Relaxed structures from a DFT study of interstitial H in amorphous InGaZnO4 of low density (4.75 g/cm³)

They can include metastable forms and reference structures, such as a clean host or a free molecule. Learned potentials proposed many of the starting structures, and made any amorphous part.

A periodic cell (Ga24HIn24O96Zn24, charge -1), relaxed in r2SCAN:
169
Lattice="13.9141 0 0 0 13.9141 0 0 0 13.9141" pbc="T T T"
In 11.024 0.457 0
Zn 7.667 13.821 0.004
O 12.044 2.233 0.058
O 6.278 9.067 0.134
O 11.01 8.845 0.247
O 3.648 5.853 0.279
Zn 2.284 9.876 0.314
Zn 4.438 1.459 0.365
O 6.499 1.483 0.459
In 7.328 7.252 0.549
O 6.554 12.35 0.504
O 3.918 13.548 0.641
In 11.075 10.959 0.677
In 13.264 8.481 0.779
O 0.332 5.642 0.939
O 1.435 8.273 0.891
O 8.959 10.913 1.013
Zn 9.286 4.767 1.23
O 13.087 10.544 1.159
O 11.295 4.402 1.439
Zn 2.179 6.518 1.404
O 4.765 3.178 1.521
Ga 5.139 12.605 1.632
O 8.99 6.615 1.716
Zn 5.426 9.053 1.843
Zn 6.606 2.71 2.037
Zn 10.386 7.899 1.952
O 11.254 0.471 2.062
Zn 12.757 5.547 2.144
O 2.139 10.914 2.118
In 11.574 2.501 2.361
O 12.268 7.498 2.367
O 7.964 4.129 2.509
O 6.33 7.378 2.477
O 5.004 10.918 2.663
O 3.853 8.453 2.786
Ga 9.126 10.869 2.836
In 0.222 11.204 2.816
O 10.823 11.67 2.784
Zn 4.052 4.099 3.026
O 2.847 5.675 3.076
Zn 7.598 6.031 3.182
O 9.583 9.148 3.227
Ga 3.292 10.127 3.299
O 5.597 13.39 3.272
O 13.336 2.48 3.439
Ga 11.617 13.181 3.392
O 13.495 13.035 3.472
O 6.968 1.979 3.81
O 10.082 2.634 3.915
O 12.512 5.275 4.037
In 4.72 6.954 3.963
O 7.89 11.477 4.021
Ga 6.082 11.764 4.017
Ga 8.335 3.214 4.101
O 5.608 5.069 4.158
Zn 12.62 7.202 4.371
O 3.89 2.819 4.536
Ga 1.838 5.832 4.645
O 0.715 7.293 4.603
O 13.831 10.17 4.574
In 5.298 1.206 4.739
O 8.526 6.616 4.74
In 13.627 0.86 4.809
Ga 13.244 3.818 4.795
O 11.638 0.124 5.022
O 2.772 9.817 5.005
In 9.493 8.346 5.107
O 1.072 4.28 5.205
Ga 1.152 8.954 5.21
O 11.451 8.016 5.642
O 5.446 11.011 5.564
O 8.101 4.037 5.698
O 3.382 6.136 5.65
O 1.419 1.127 5.804
In 10.687 1.839 5.754
Zn 2.218 2.821 5.792
O 4.277 13.689 5.779
O 5.77 7.448 5.865
O 12.559 2.633 6.033
In 4.722 4.293 5.951
Zn 8.338 11.411 5.97
Zn 13.852 11.407 6.167
In 7.382 6.014 6.312
O 8.173 9.457 6.306
O 1.591 12.174 6.506
In 5.987 9.329 6.747
Ga 5.305 12.53 6.743
O 7.082 12.828 6.714
O 5.693 2.083 6.78
O 9.772 12.305 6.805
Zn 2.545 13.812 6.768
O 9.072 1.483 6.895
O 1.102 9.092 7.046
Zn 3.968 7.172 7.141
Zn 11.992 8.96 7.16
O 12.455 10.845 7.214
In 7.509 2.888 7.33
O 3.308 3.474 7.279
In 2.732 10.61 7.265
O 6.095 4.814 7.495
O 4.065 9.051 7.577
O 8.552 6.771 7.918
In 8.594 13.64 7.924
Ga 4.334 2.222 8.135
O 4.213 11.919 8.063
Zn 8.538 8.728 8.245
In 10.911 11.529 8.345
O 3.417 0.689 8.469
O 10.315 9.381 8.479
O 6.804 9.511 8.696
O 8.689 3.703 8.767
Ga 0.655 9.107 8.836
O 4.102 6.607 8.939
O 12.857 8.496 8.925
Ga 8.633 5.493 9.239
O 1.534 10.719 9.196
O 7.709 0.901 9.43
O 9.76 12.825 9.541
In 5.269 5.11 9.634
O 5.12 2.972 9.653
O 6.23 12.3 9.737
In 4.261 13.239 9.769
Zn 3.668 8.179 9.871
O 1.627 8.111 10.035
Ga 11.485 9.165 9.959
Ga 5.926 10.494 9.954
Zn 8.948 2.344 10.103
O 7.128 5.685 10.311
O 4.141 10.026 10.368
O 11.606 10.937 10.364
O 9.754 5.364 10.685
Ga 7.141 13.59 10.718
Ga 2.436 10.751 10.795
O 5.487 0.446 11.215
O 10.988 7.992 11.235
O 3.022 12.461 11.264
Ga 5.436 2.303 11.371
Zn 11.287 6.124 11.377
In 10.073 11.991 11.407
O 4.53 5.11 11.627
O 6.366 10.177 11.722
Ga 1.122 8.164 11.806
O 3.956 7.995 11.993
In 8.082 5.208 12.107
O 1.596 6.328 12.14
O 8.114 12.824 12.098
O 6.964 3.041 12.186
O 1.596 9.903 12.235
O 9.302 10.225 12.259
Zn 8.918 2.322 12.422
Ga 3.428 6.304 12.432
O 12.43 5.046 12.481
Ga 9.928 8.546 12.638
Ga 4.938 9.405 12.598
O 4.22 2.55 12.74
O 13.429 7.725 12.697
O 8.647 7.274 12.828
Zn 3.698 12.465 13.017
Ga 0.048 5.939 13.097
O 11.174 12.491 13.154
O 9.581 4.098 13.299
In 7.564 10.851 13.313
Ga 11.426 3.878 13.517
H 6.721 2.086 13.61
In 5.022 4.329 13.605
O 3.976 10.622 13.624
O 6.83 5.361 13.802
O 9.111 1.112 13.9

A periodic cell (Ga24HIn24O96Zn24, charge -1), relaxed in HSE06:
169
Lattice="13.9141 0 0 0 13.9141 0 0 0 13.9141" pbc="T T T"
O 12.04 2.227 0.01
O 6.282 9.064 0.15
O 11.011 8.871 0.242
O 3.64 5.808 0.271
Zn 2.27 9.851 0.321
Zn 4.408 1.471 0.375
O 6.476 1.461 0.463
O 6.559 12.335 0.508
In 7.326 7.255 0.552
O 3.918 13.54 0.648
In 11.079 10.973 0.671
In 13.264 8.486 0.785
O 0.33 5.592 0.928
O 1.421 8.247 0.905
O 8.965 10.905 1.005
Zn 9.303 4.779 1.234
O 13.08 10.538 1.178
O 11.302 4.373 1.425
Zn 2.163 6.467 1.394
O 4.782 3.195 1.513
Ga 5.154 12.62 1.636
O 8.995 6.627 1.706
Zn 10.386 7.926 1.946
Zn 5.456 9.063 1.875
O 11.27 0.491 2.035
Zn 6.612 2.695 2.034
Zn 12.751 5.541 2.137
O 2.132 10.896 2.123
In 11.584 2.501 2.357
O 12.269 7.489 2.351
O 7.976 4.126 2.505
O 6.343 7.373 2.478
O 5.008 10.935 2.672
O 3.89 8.468 2.83
Ga 9.132 10.883 2.826
In 0.229 11.212 2.815
O 10.817 11.703 2.755
Zn 4.059 4.106 3.023
O 2.843 5.679 3.09
Zn 7.623 6.039 3.179
O 9.598 9.17 3.237
Ga 3.3 10.136 3.304
O 5.608 13.398 3.275
O 13.335 2.49 3.436
O 13.507 13.052 3.429
Ga 11.633 13.2 3.359
O 6.971 1.981 3.816
O 10.09 2.62 3.91
O 12.517 5.272 4.035
In 4.736 6.958 3.978
O 7.902 11.489 4.014
Ga 6.095 11.778 4.016
Ga 8.346 3.207 4.09
O 5.596 5.078 4.172
Zn 12.62 7.194 4.377
O 3.906 2.825 4.542
O 0.718 7.304 4.628
O 13.839 10.192 4.572
Ga 1.845 5.846 4.658
O 8.523 6.631 4.75
In 13.644 0.866 4.775
In 5.305 1.223 4.753
Ga 13.25 3.825 4.801
O 11.665 0.137 4.99
O 2.754 9.855 4.999
In 9.488 8.355 5.101
O 1.074 4.292 5.208
Ga 1.154 8.973 5.212
O 11.437 8.021 5.637
O 5.486 11.027 5.569
In 10.706 1.831 5.741
O 8.109 4.044 5.678
O 3.388 6.145 5.659
O 1.422 1.122 5.776
Zn 2.217 2.824 5.789
O 4.303 13.7 5.782
O 5.786 7.459 5.865
O 12.559 2.639 6.025
In 4.713 4.307 5.955
Zn 8.34 11.425 5.975
Zn 13.852 11.393 6.192
In 7.381 6.015 6.308
O 8.183 9.46 6.305
O 1.582 12.173 6.549
In 5.996 9.337 6.742
O 5.717 2.08 6.794
O 9.783 12.303 6.822
Ga 5.318 12.536 6.751
O 7.095 12.824 6.755
Zn 2.55 13.811 6.761
O 9.099 1.484 6.886
O 1.101 9.103 7.048
Zn 3.977 7.19 7.15
Zn 11.971 8.952 7.173
O 12.444 10.836 7.229
In 7.532 2.892 7.297
O 3.321 3.463 7.271
In 2.729 10.617 7.287
O 6.096 4.816 7.475
O 4.073 9.074 7.531
O 8.535 6.761 7.919
In 8.625 13.647 7.924
Ga 4.348 2.223 8.137
O 4.201 11.94 8.053
Zn 8.532 8.721 8.246
In 10.918 11.527 8.357
O 3.429 0.695 8.472
O 10.309 9.383 8.496
O 8.695 3.695 8.741
O 6.797 9.516 8.692
Ga 0.654 9.088 8.835
O 4.127 6.611 8.943
O 12.853 8.49 8.932
Ga 8.625 5.473 9.227
O 1.532 10.692 9.21
O 7.724 0.869 9.426
O 9.796 12.834 9.544
In 5.266 5.104 9.639
O 5.103 2.982 9.662
O 6.186 12.279 9.769
In 4.237 13.235 9.772
Zn 3.649 8.14 9.922
O 1.606 8.086 10.042
Ga 11.486 9.167 9.963
Ga 5.912 10.472 9.966
Zn 8.965 2.335 10.092
O 7.129 5.646 10.309
O 4.128 9.998 10.362
O 11.599 10.934 10.373
O 9.747 5.399 10.671
Ga 7.119 13.581 10.706
Ga 2.434 10.732 10.804
O 5.471 0.451 11.187
O 11.004 8.002 11.249
Zn 11.305 6.126 11.343
O 3.015 12.443 11.266
Ga 5.396 2.298 11.378
In 10.07 11.995 11.404
O 4.514 5.101 11.617
O 6.355 10.153 11.734
Ga 1.104 8.147 11.81
O 3.962 7.972 12.018
In 8.101 5.263 12.105
O 1.587 6.318 12.144
O 8.1 12.817 12.083
O 6.889 3.034 12.248
O 1.585 9.879 12.233
O 9.293 10.235 12.248
Zn 8.864 2.353 12.436
Ga 3.416 6.28 12.44
O 12.428 5.038 12.466
Ga 9.934 8.564 12.636
Ga 4.94 9.384 12.624
O 4.176 2.546 12.742
O 13.429 7.708 12.722
O 8.646 7.304 12.836
Zn 3.668 12.444 13.035
Ga 0.043 5.918 13.097
O 11.159 12.502 13.155
O 9.579 4.131 13.293
In 7.562 10.85 13.306
Ga 11.42 3.869 13.493
H 6.676 2.068 13.613
In 5.041 4.313 13.577
O 3.958 10.598 13.619
O 6.817 5.398 13.761
In 11.011 0.471 13.894
O 9.105 1.111 13.89
Zn 7.657 13.82 13.9
